Relaxed structures from a DFT study of interstitial N at the perfect screw dislocation in Si (Fd-3m)

They can include metastable forms and reference structures, such as a clean host or a free molecule. Learned potentials proposed many of the starting structures, and made any amorphous part.

The defect in the dipole's cell (NSi576, net moment 1 μB), relaxed in r2SCAN:
577
Lattice="20.3435 -18.8596 1.9249 19.8426 18.8596 -1.9245 0 0 15.3992" pbc="T T T"
Si 28.893 9.822 -0.971
Si 13.284 8.961 -0.676
Si 26.66 9.075 -0.738
Si 13.281 6.606 -0.612
Si 24.41 13.011 -0.576
Si 24.448 5.92 -0.519
Si 19.975 9.039 -0.482
Si 15.503 9.77 -0.541
Si 22.196 9.845 -0.528
Si 15.5 12.129 -0.513
Si 22.187 12.204 -0.481
Si 24.51 3.564 -0.361
Si 17.769 5.876 -0.445
Si 19.988 6.682 -0.435
Si 17.717 12.933 -0.44
Si 22.281 2.765 -0.278
Si 17.804 3.522 -0.302
Si 17.694 15.289 -0.315
Si 19.906 16.104 -0.294
Si 19.844 18.456 -0.054
Si 15.741 0.364 -0.014
Si 22.31 0.412 -0.032
Si 39.049 0.385 0.002
Si 13.574 -0.45 0.057
Si 26.662 -0.465 0.105
Si 5.593 0.44 0.078
Si 34.41 3.47 0.312
Si 24.622 -3.545 0.426
Si 13.506 -2.809 0.363
Si 32.134 2.649 0.386
Si 5.484 2.784 0.356
Si 28.805 0.301 0.518
Si 11.32 -3.698 0.643
Si 26.84 -2.776 0.597
Si 7.718 3.504 0.612
Si 11.307 -6.016 0.712
Si 7.71 5.878 0.71
Si 30.015 6.65 0.81
Si 29.141 -9.044 0.933
Si 29.138 -6.68 0.86
Si 30.013 9.015 0.901
Si 9.055 -6.68 1.037
Si 9.924 9.009 0.985
Si 9.926 6.646 1.061
Si 31.353 -5.911 1.202
Si 27.757 5.997 1.16
Si 12.161 9.753 1.205
Si 25.546 9.85 1.236
Si 31.34 -3.537 1.301
Si 25.543 12.215 1.298
Si 6.761 -2.663 1.375
Si 12.209 2.677 1.359
Si 27.562 3.695 1.44
Si 14.413 5.843 1.36
Si 23.328 6.704 1.417
Si 16.626 9.001 1.401
Si 23.32 9.062 1.379
Si 18.846 9.806 1.441
Si 14.375 12.911 1.399
Si 4.542 -3.485 1.497
Si 33.569 -2.803 1.53
Si 14.432 3.485 1.506
Si 21.108 5.901 1.498
Si 16.636 6.644 1.454
Si 18.835 12.162 1.48
Si 21.053 12.968 1.467
Si 10.288 -0.548 1.605
Si 21.146 3.544 1.635
Si 21.024 15.323 1.602
Si 18.93 2.735 1.655
Si 25.44 2.77 1.659
Si 33.451 -0.457 1.8
Si 2.191 0.415 1.9
Si 12.407 0.354 1.891
Si 18.996 0.384 1.924
Si 25.493 0.402 1.912
Si 35.676 0.36 1.894
Si 16.787 -0.432 1.968
Si 23.328 -0.401 1.961
Si 6.675 -0.339 2.026
Si 19.14 -16.122 2.163
Si 21.355 -15.309 2.193
Si 21.269 -3.551 2.229
Si 16.833 -2.785 2.195
Si 35.581 2.708 2.196
Si 21.34 -12.955 2.326
Si 19.08 -6.708 2.343
Si 14.619 -3.59 2.293
Si 23.479 -2.744 2.286
Si 4.355 3.571 2.281
Si 14.637 -13.028 2.434
Si 16.866 -12.228 2.356
Si 23.56 -12.155 2.408
Si 16.864 -9.868 2.414
Si 23.559 -9.799 2.446
Si 19.087 -9.065 2.379
Si 14.629 -5.945 2.418
Si 21.298 -5.906 2.361
Si 25.782 -6.644 2.534
Si 10.154 -2.772 2.511
Si 31.091 3.466 2.501
Si 12.406 -9.095 2.607
Si 25.78 -8.996 2.59
Si 12.412 -6.745 2.623
Si 28.03 -3.527 2.63
Si 28.022 -5.888 2.732
Si 8.816 2.866 2.66
Si 31.134 5.833 2.669
Si 8.71 0.56 2.933
Si 28.887 9.823 2.885
Si 7.933 -5.864 3.029
Si 28.77 0.505 2.961
Si 32.506 -6.757 3.122
Si 28.872 2.831 3.131
Si 11.062 5.845 3.055
Si 26.656 9.073 3.142
Si 7.945 -3.496 3.151
Si 11.067 3.479 3.193
Si 13.287 6.63 3.245
Si 26.655 6.714 3.152
Si 13.279 8.992 3.181
Si 30.239 -2.788 3.254
Si 24.429 5.928 3.348
Si 15.504 9.778 3.31
Si 22.191 9.837 3.319
Si 15.494 12.135 3.337
Si 24.405 13.001 3.261
Si 34.703 -3.592 3.447
Si 17.76 5.867 3.403
Si 19.98 6.675 3.412
Si 19.971 9.032 3.365
Si 22.184 12.196 3.365
Si 17.713 12.941 3.411
Si 36.915 -2.784 3.547
Si 3.39 -2.717 3.479
Si 15.572 2.697 3.489
Si 17.79 3.511 3.544
Si 17.686 15.298 3.537
Si 22.193 2.758 3.62
Si 24.376 3.576 3.557
Si 19.898 16.108 3.56
Si 3.237 -0.377 3.815
Si 26.731 -0.376 3.804
Si 36.863 -0.428 3.767
Si 15.611 0.355 3.843
Si 39.071 0.384 3.822
Si 19.824 18.459 3.819
Si 13.385 -0.459 3.938
Si 20.094 -0.411 3.884
Si 32.484 0.347 3.853
Si 5.404 0.436 3.896
Si 22.28 0.406 3.869
Si 22.487 -16.095 4.09
Si 17.979 -15.349 4.101
Si 17.945 -3.575 4.137
Si 20.155 -2.763 4.124
Si 13.49 -2.804 4.212
Si 30.387 -0.582 4.215
Si 5.47 2.793 4.206
Si 34.494 3.484 4.21
Si 17.993 -12.993 4.259
Si 24.684 -12.936 4.335
Si 20.216 -12.187 4.259
Si 20.211 -9.83 4.306
Si 15.748 -6.732 4.33
Si 22.428 -6.67 4.311
Si 17.966 -5.93 4.262
Si 24.624 -3.508 4.273
Si 32.27 2.676 4.329
Si 13.522 -12.252 4.41
Si 15.747 -9.09 4.356
Si 22.434 -9.028 4.355
Si 24.651 -5.868 4.415
Si 26.844 -2.699 4.408
Si 26.908 -12.158 4.513
Si 13.528 -9.896 4.486
Si 26.908 -9.805 4.531
Si 11.263 -5.902 4.548
Si 11.258 -3.526 4.457
Si 7.657 3.681 4.498
Si 7.67 5.999 4.576
Si 29.146 -6.702 4.718
Si 30.009 6.646 4.663
Si 30.014 9.011 4.748
Si 29.139 -9.058 4.783
Si 9.93 9.015 4.838
Si 9.048 -6.671 4.893
Si 9.923 6.659 4.908
Si 31.399 -6.037 5.036
Si 27.797 5.875 5.026
Si 31.408 -3.719 5.115
Si 12.16 9.768 5.084
Si 25.526 9.878 5.084
Si 6.77 -2.695 5.195
Si 12.225 2.648 5.24
Si 27.791 3.495 5.153
Si 14.415 5.829 5.21
Si 23.308 9.07 5.234
Si 25.527 12.232 5.15
Si 4.547 -3.501 5.334
Si 16.638 6.638 5.307
Si 23.311 6.714 5.275
Si 16.628 8.997 5.25
Si 18.85 9.804 5.291
Si 18.84 12.162 5.326
Si 14.38 12.909 5.261
Si 21.06 12.971 5.314
Si 33.592 -2.818 5.38
Si 25.563 2.777 5.441
Si 14.448 3.467 5.366
Si 21.094 5.907 5.352
Si 21.034 15.329 5.447
Si 8.691 0.53 5.454
Si 18.892 2.734 5.519
Si 21.091 3.553 5.515
Si 33.664 -0.458 5.68
Si 6.57 -0.372 5.73
Si 25.659 0.432 5.727
Si 16.778 -0.437 5.775
Si 23.443 -0.384 5.803
Si 2.188 0.416 5.797
Si 18.967 0.382 5.757
Si 35.827 0.358 5.755
Si 12.309 0.323 5.886
Si 19.137 -16.124 5.989
Si 21.356 -15.316 6.027
Si 16.822 -2.787 6.038
Si 14.612 -3.596 6.139
Si 21.282 -3.538 6.083
Si 23.497 -2.727 6.142
Si 35.672 2.702 6.059
Si 4.349 3.571 6.132
Si 21.346 -12.961 6.171
Si 16.873 -12.215 6.209
Si 19.092 -9.055 6.231
Si 19.086 -6.699 6.196
Si 21.306 -5.894 6.213
Si 14.651 -13.019 6.298
Si 23.567 -12.16 6.256
Si 16.87 -9.858 6.266
Si 23.56 -9.805 6.294
Si 14.627 -5.95 6.259
Si 12.401 -9.092 6.43
Si 25.788 -9.026 6.432
Si 12.404 -6.734 6.425
Si 25.782 -6.664 6.376
Si 28.006 -3.519 6.443
Si 8.823 2.751 6.365
Si 31.118 3.476 6.382
Si 10.165 -2.881 6.503
Si 31.135 5.847 6.523
Si 28.008 -5.884 6.569
Si 30.376 -0.604 6.701
Si 28.888 9.82 6.727
Si 10.271 -0.576 6.783
Si 7.916 -5.86 6.885
Si 11.045 5.84 6.898
Si 26.649 6.735 6.945
Si 32.503 -6.738 7.023
Si 7.915 -3.495 7.028
Si 30.257 -2.909 6.963
Si 11.033 3.473 7.015
Si 13.286 8.958 7.025
Si 26.653 9.083 6.958
Si 28.921 2.738 7.06
Si 13.282 6.604 7.089
Si 24.406 13.018 7.12
Si 24.439 5.929 7.186
Si 19.974 9.039 7.222
Si 15.504 9.769 7.16
Si 22.194 9.846 7.177
Si 15.502 12.127 7.189
Si 22.186 12.206 7.22
Si 34.705 -3.596 7.306
Si 3.408 -2.716 7.319
Si 17.77 5.875 7.261
Si 19.989 6.682 7.274
Si 17.719 12.932 7.261
Si 36.914 -2.785 7.411
Si 15.593 2.706 7.362
Si 22.24 2.767 7.442
Si 17.805 3.522 7.424
Si 24.448 3.575 7.357
Si 17.696 15.287 7.386
Si 19.907 16.104 7.407
Si 32.412 0.312 7.56
Si 19.845 18.456 7.648
Si 3.365 -0.374 7.672
Si 20.08 -0.404 7.714
Si 36.869 -0.435 7.672
Si 15.743 0.364 7.692
Si 22.283 0.413 7.677
Si 39.058 0.385 7.7
Si 13.576 -0.451 7.76
Si 26.664 -0.38 7.753
Si 5.591 0.442 7.776
Si 22.476 -16.091 7.944
Si 18.036 -15.339 7.956
Si 17.942 -3.565 7.984
Si 20.153 -2.755 7.97
Si 28.788 0.521 7.997
Si 34.544 3.478 8.04
Si 18.01 -12.985 8.105
Si 20.227 -12.181 8.104
Si 17.963 -5.921 8.111
Si 24.641 -3.512 8.121
Si 13.506 -2.81 8.064
Si 32.337 2.65 8.135
Si 5.479 2.785 8.053
Si 24.686 -12.934 8.193
Si 20.219 -9.826 8.153
Si 15.748 -9.081 8.206
Si 22.44 -9.024 8.202
Si 15.744 -6.724 8.181
Si 22.434 -6.667 8.159
Si 13.522 -12.229 8.262
Si 13.52 -9.864 8.333
Si 24.657 -5.87 8.259
Si 11.319 -3.699 8.342
Si 26.863 -2.707 8.272
Si 7.714 3.504 8.309
Si 26.902 -12.136 8.41
Si 26.906 -9.786 8.407
Si 11.306 -6.017 8.411
Si 7.709 5.878 8.409
Si 30.021 6.681 8.512
Si 29.143 -9.046 8.633
Si 29.143 -6.683 8.56
Si 30.024 9.04 8.601
Si 9.053 -6.681 8.733
Si 9.925 9.007 8.685
Si 27.772 6.018 8.845
Si 9.925 6.645 8.761
Si 31.359 -5.916 8.903
Si 27.748 3.698 8.88
Si 12.161 9.75 8.906
Si 25.542 9.869 8.928
Si 31.352 -3.544 9.003
Si 25.541 12.229 8.993
Si 6.76 -2.66 9.072
Si 12.207 2.677 9.062
Si 14.413 5.842 9.062
Si 23.338 6.705 9.13
Si 16.626 9.001 9.103
Si 23.323 9.066 9.084
Si 18.846 9.806 9.144
Si 14.377 12.907 9.102
Si 4.539 -3.48 9.195
Si 33.582 -2.809 9.234
Si 14.428 3.485 9.213
Si 21.12 5.902 9.207
Si 16.636 6.644 9.158
Si 18.836 12.162 9.182
Si 21.053 12.969 9.169
Si 10.287 -0.546 9.303
Si 25.586 2.803 9.281
Si 21.024 15.323 9.304
Si 18.958 2.739 9.382
Si 21.185 3.547 9.381
Si 33.477 -0.465 9.509
Si 2.192 0.416 9.601
Si 12.407 0.354 9.592
Si 19.006 0.388 9.639
Si 25.512 0.442 9.588
Si 35.7 0.358 9.6
Si 16.795 -0.427 9.676
Si 23.347 -0.379 9.654
Si 6.673 -0.337 9.723
Si 19.156 -16.122 9.854
Si 21.366 -15.306 9.887
Si 21.282 -3.539 9.927
Si 16.837 -2.78 9.898
Si 35.67 2.707 9.918
Si 21.345 -12.952 10.023
Si 19.089 -6.698 10.042
Si 14.624 -3.583 9.994
Si 23.493 -2.723 9.981
Si 4.355 3.572 9.981
Si 14.664 -13.019 10.134
Si 16.885 -12.215 10.055
Si 23.563 -12.151 10.106
Si 16.876 -9.857 10.113
Si 23.563 -9.793 10.144
Si 19.097 -9.054 10.078
Si 14.634 -5.938 10.117
Si 21.307 -5.893 10.059
Si 31.211 3.496 10.147
Si 25.788 -6.634 10.23
Si 10.154 -2.769 10.209
Si 12.416 -9.081 10.306
Si 25.783 -8.989 10.287
Si 12.418 -6.734 10.322
Si 28.039 -3.504 10.311
Si 28.026 -5.872 10.422
Si 8.811 2.866 10.359
Si 31.169 5.864 10.354
Si 28.81 0.57 10.514
Si 8.708 0.56 10.631
Si 28.977 2.89 10.641
Si 28.897 9.853 10.577
Si 7.932 -5.856 10.724
Si 32.508 -6.76 10.824
Si 7.944 -3.49 10.848
Si 11.059 5.845 10.755
Si 26.667 6.761 10.818
Si 26.665 9.107 10.825
Si 30.245 -2.775 10.943
Si 11.06 3.479 10.893
Si 13.285 6.63 10.946
Si 13.277 8.992 10.882
Si 15.503 9.778 11.012
Si 22.194 9.84 11.021
Si 15.494 12.135 11.04
Si 24.407 13.002 10.963
Si 17.765 5.869 11.105
Si 24.47 5.93 11.05
Si 19.985 6.677 11.115
Si 19.973 9.033 11.066
Si 22.186 12.197 11.066
Si 17.712 12.94 11.114
Si 34.707 -3.596 11.152
Si 3.39 -2.717 11.18
Si 15.576 2.699 11.192
Si 17.686 15.297 11.241
Si 36.918 -2.787 11.251
Si 22.354 2.78 11.333
Si 17.795 3.513 11.251
Si 24.609 3.581 11.284
Si 19.899 16.108 11.263
Si 3.237 -0.377 11.517
Si 36.869 -0.433 11.476
Si 26.787 -0.334 11.455
Si 15.614 0.358 11.546
Si 32.494 0.357 11.547
Si 39.075 0.383 11.527
Si 19.824 18.458 11.524
Si 13.387 -0.455 11.639
Si 20.134 -0.391 11.591
Si 5.403 0.436 11.597
Si 22.333 0.427 11.581
Si 22.486 -16.095 11.791
Si 18.039 -15.343 11.812
Si 17.962 -3.561 11.837
Si 20.176 -2.746 11.824
Si 30.374 -0.545 11.844
Si 13.494 -2.798 11.911
Si 5.468 2.794 11.908
Si 34.545 3.502 11.893
Si 18.009 -12.986 11.959
Si 24.683 -12.935 12.035
Si 20.228 -12.179 11.958
Si 20.22 -9.821 12.005
Si 15.76 -6.717 12.029
Si 22.439 -6.659 12.009
Si 17.978 -5.917 11.96
Si 24.642 -3.488 11.966
Si 32.337 2.701 11.991
Si 13.551 -12.226 12.104
Si 15.763 -9.073 12.053
Si 22.442 -9.018 12.054
Si 24.661 -5.852 12.111
Si 26.862 -2.668 12.089
Si 26.907 -12.157 12.211
Si 13.546 -9.874 12.182
Si 26.908 -9.803 12.228
Si 11.269 -5.888 12.245
Si 11.261 -3.516 12.155
Si 7.654 3.682 12.198
Si 7.668 6 12.275
Si 30.05 6.717 12.342
Si 29.143 -6.696 12.411
Si 30.036 9.063 12.438
Si 29.137 -9.053 12.479
Si 9.927 9.019 12.536
Si 9.052 -6.649 12.589
Si 9.921 6.662 12.606
Si 31.395 -6.031 12.731
Si 28.109 3.653 12.688
Si 27.831 5.983 12.68
Si 31.404 -3.713 12.807
Si 12.156 9.772 12.782
Si 25.533 9.876 12.784
Si 6.771 -2.694 12.895
Si 12.219 2.648 12.937
Si 14.413 5.829 12.908
Si 16.627 8.998 12.95
Si 23.317 9.068 12.931
Si 25.531 12.229 12.852
Si 4.548 -3.501 13.035
Si 21.11 5.906 13.048
Si 16.636 6.639 13.005
Si 23.328 6.71 12.968
Si 18.849 9.805 12.99
Si 18.84 12.163 13.026
Si 14.376 12.912 12.96
Si 21.061 12.972 13.015
Si 33.587 -2.815 13.079
Si 14.44 3.468 13.061
Si 21.035 15.329 13.148
Si 8.691 0.53 13.153
Si 18.931 2.738 13.206
Si 25.886 2.793 13.245
Si 21.149 3.551 13.191
Si 33.651 -0.454 13.382
Si 6.57 -0.371 13.43
Si 25.783 0.439 13.448
Si 16.791 -0.429 13.473
Si 23.523 -0.354 13.506
Si 2.189 0.414 13.501
Si 18.983 0.388 13.454
Si 35.815 0.362 13.455
Si 12.305 0.324 13.585
Si 19.153 -16.126 13.71
Si 21.367 -15.317 13.739
Si 16.832 -2.778 13.736
Si 14.621 -3.584 13.837
Si 21.304 -3.522 13.781
Si 23.524 -2.708 13.842
Si 35.647 2.704 13.773
Si 4.351 3.57 13.838
Si 21.348 -12.962 13.874
Si 16.89 -12.204 13.907
Si 19.102 -9.045 13.93
Si 19.097 -6.688 13.895
Si 21.318 -5.882 13.911
N 29.333 3.123 13.856
Si 31.056 3.533 13.909
Si 14.671 -13.002 13.992
Si 23.568 -12.161 13.957
Si 16.881 -9.847 13.965
Si 23.56 -9.805 13.993
Si 14.639 -5.935 13.957
Si 12.422 -9.061 14.124
Si 25.788 -9.026 14.131
Si 12.416 -6.71 14.122
Si 25.78 -6.665 14.073
Si 27.996 -3.516 14.139
Si 8.822 2.752 14.064
Si 10.164 -2.88 14.203
Si 31.157 5.885 14.198
Si 28.005 -5.882 14.264
Si 30.346 -0.604 14.381
Si 10.269 -0.576 14.484
Si 7.917 -5.857 14.587
Si 11.043 5.842 14.597
Si 26.66 6.723 14.643
Si 32.497 -6.733 14.72
Si 7.916 -3.493 14.729
Si 30.247 -2.908 14.65
Si 11.031 3.475 14.713
Si 34.698 -3.593 15.005
Si 3.41 -2.719 15.021
Si 15.591 2.706 15.047
Si 36.908 -2.783 15.11
Si 28.41 2.424 15.142
Si 32.368 0.313 15.245
Si 3.367 -0.376 15.374
Si 20.098 -0.401 15.407
Si 36.858 -0.432 15.371
Si 22.48 -16.093 15.655
Si 18.021 -15.342 15.668
Si 17.948 -3.561 15.682
Si 20.161 -2.752 15.667
Si 18.004 -12.989 15.809
Si 20.223 -12.186 15.806
Si 17.968 -5.917 15.81
Si 24.685 -12.934 15.895
Si 20.214 -9.832 15.854
Si 15.755 -9.072 15.905
Si 22.434 -9.034 15.903
Si 15.749 -6.717 15.88
Si 22.424 -6.681 15.859
Si 13.54 -12.207 15.953
Si 13.527 -9.847 16.029
Si 24.644 -5.894 15.96
Si 26.902 -12.136 16.111
Si 26.904 -9.786 16.107
